Relaxed surfaces of Rh2Sb (Fm-3m)

Miller indices refer to the conventional cell with roughly a = 6.0 Å. A slab's termination, or an adsorbate's site, needn't be the most stable one. Unless it was free, the lattice is the bulk crystal's, which may come from another functional.

A (210) slab (20 Rh and 10 Sb atoms), relaxed in r2SCAN:
30
Lattice="5.9941 0 0 -2.9971 6.7016 0 0 0 27.7433" pbc="T T F"
Sb -0.002 0.154 7.862
Rh -1.529 4.836 8.618
Rh 1.526 4.834 8.618
Rh -0.003 2.648 8.729
Sb 2.997 2.73 8.987
Rh 1.53 0.735 9.897
Rh 4.462 0.734 9.899
Sb -0.001 5.382 10.58
Rh 1.505 3.315 11.103
Rh 4.489 3.316 11.103
Sb 0 1.336 11.905
Rh -1.493 6.031 12.563
Rh 1.492 6.031 12.563
Sb 2.997 4.01 13.143
Rh 1.518 2.01 13.872
Rh 4.476 2.011 13.872
Sb 2.998 0.011 14.601
Rh -1.504 4.692 15.18
Rh 1.505 4.692 15.18
Sb 0 2.685 15.839
Rh 1.505 0.705 16.64
Rh 4.489 0.706 16.64
Sb 2.998 5.34 17.163
Rh 1.532 3.287 17.844
Rh 4.464 3.286 17.846
Sb 2.997 1.291 18.756
Rh 0.003 1.373 19.015
Rh -1.468 5.887 19.126
Rh 1.471 5.889 19.126
Sb 0.002 3.867 19.881

A (210) slab (40 Rh and 20 Sb atoms), relaxed in r2SCAN with the first 24 atoms held:
60
Lattice="7.3413 0 0 -2.4471 10.9437 0 0 0 27.0731" pbc="T T F"
Sb 3.671 4.925 11.191
Sb -1.224 10.397 11.191
Rh 0 1.642 11.861
Rh 1.224 4.377 11.861
Rh 2.447 7.113 11.861
Rh 3.671 9.849 11.861
Sb 4.894 1.094 12.531
Sb 0 6.566 12.531
Rh 2.447 0.547 13.201
Rh 3.671 3.283 13.201
Rh 4.894 6.019 13.201
Rh -1.224 8.755 13.201
Sb 1.224 2.736 13.872
Sb 3.671 8.208 13.872
Rh 6.118 2.189 14.542
Rh 0 4.925 14.542
Rh 1.224 7.661 14.542
Rh 2.447 10.397 14.542
Sb 4.894 4.377 15.212
Sb 0 9.849 15.212
Rh 1.224 1.094 15.882
Rh 2.447 3.83 15.882
Rh 3.671 6.566 15.882
Rh 4.894 9.302 15.882
Sb 7.227 0.048 7.275
Sb 2.332 5.52 7.275
Rh 6.131 2.251 7.925
Rh -0.04 4.871 7.928
Rh 1.235 7.722 7.928
Rh 2.406 10.343 7.925
Sb 3.682 1.636 8.424
Sb -1.213 7.106 8.428
Rh 1.262 1.098 9.166
Rh 2.468 3.797 9.17
Rh 3.706 6.57 9.169
Rh 4.915 9.268 9.167
Sb 0.011 3.276 9.901
Sb 2.459 8.75 9.901
Rh 3.657 0.025 10.5
Rh 4.866 2.729 10.5
Rh 6.105 5.495 10.503
Rh -0.028 8.201 10.502
Sb 6.087 0.536 16.54
Sb 1.198 6.044 16.54
Rh 4.835 2.733 17.212
Rh 3.637 0.015 17.262
Rh 6.057 5.504 17.254
Rh -0.036 8.212 17.274
Sb 4.771 7.73 17.874
Sb 2.383 2.21 17.987
Rh 3.554 4.811 18.228
Rh -1.261 10.511 18.157
Rh 1.017 4.367 18.444
Rh -0.132 1.771 18.461
Rh 2.366 7.157 18.573
Rh 3.55 9.891 18.593
Sb 5.946 3.865 19.34
Sb 1.136 9.332 19.341
Rh 4.997 6.195 19.85
Rh -1.277 8.652 19.878

A (111) slab (10 Rh and 5 Sb atoms), relaxed in r2SCAN:
15
Lattice="4.2385 0 0 -2.1192 3.6706 0 0 0 29.9132" pbc="T T F"
Rh 2.119 1.224 7.297
Sb 0 0 8.005
Rh 0 2.447 8.914
Rh 0 0 10.617
Sb 0 2.447 11.492
Rh 2.119 1.224 12.353
Rh 0 2.447 14.087
Sb 2.119 1.224 14.957
Rh 0 0 15.827
Rh 2.119 1.224 17.56
Sb 0 0 18.421
Rh 0 2.447 19.296
Rh 0 0 20.999
Sb 0 2.447 21.908
Rh 2.119 1.224 22.616

A (100) slab (20 Rh and 10 Sb atoms), relaxed in r2SCAN with the first 12 atoms held:
30
Lattice="5.9941 0 0 0 5.9941 0 0 0 27.8268" pbc="T T F"
Sb 2.997 0 11.666
Sb 0 2.997 11.666
Rh 1.499 1.499 13.164
Rh 4.496 1.499 13.164
Rh 1.499 4.496 13.164
Rh 4.496 4.496 13.164
Sb 0 0 14.663
Sb 2.997 2.997 14.663
Rh 1.499 1.499 16.161
Rh 4.496 1.499 16.161
Rh 1.499 4.496 16.161
Rh 4.496 4.496 16.161
Rh 4.496 1.499 7.098
Rh 4.496 4.496 7.098
Rh 2.782 0 8.342
Rh 0.215 2.997 8.342
Sb 0.135 0 8.48
Sb 2.862 2.997 8.48
Rh 4.496 1.499 10.044
Rh 4.496 4.496 10.044
Rh 1.499 1.499 10.203
Rh 1.499 4.496 10.203
Sb 2.997 0 17.665
Sb 0 2.997 17.665
Rh 1.499 1.499 19.182
Rh 4.496 1.499 19.18
Rh 1.499 4.496 19.182
Rh 4.496 4.496 19.18
Sb 5.992 0 20.639
Sb 2.999 2.997 20.639

A (311) slab (18 Rh and 9 Sb atoms), relaxed in r2SCAN with the first 12 atoms held:
27
Lattice="4.2385 0 0 -2.1192 7.0287 0 0 0 30.1538" pbc="T T F"
Rh 0 0 12.14
Sb 2.119 4.473 12.592
Rh 2.119 1.917 13.044
Rh 0 3.834 13.947
Sb 0 1.278 14.399
Rh 2.119 5.751 14.851
Rh 2.119 0.639 15.755
Sb 0 5.112 16.206
Rh 0 2.556 16.658
Rh 2.119 4.473 17.562
Sb 2.119 1.917 18.014
Rh 0 6.39 18.466
Sb 0 0.08 7.24
Rh 2.119 4.65 7.777
Rh 0 6.461 8.547
Sb 0 3.849 8.914
Rh 0 1.331 9.454
Rh 2.119 3.219 10.316
Sb 2.119 0.662 10.801
Rh 0 5.107 11.22
Rh 0 1.177 19.332
Sb 2.119 5.592 19.846
Rh 2.119 3.01 20.354
Rh 2.119 0.415 21.03
Rh 0 4.767 21.155
Sb 0 2.141 21.772
Rh 2.119 6.55 22.198
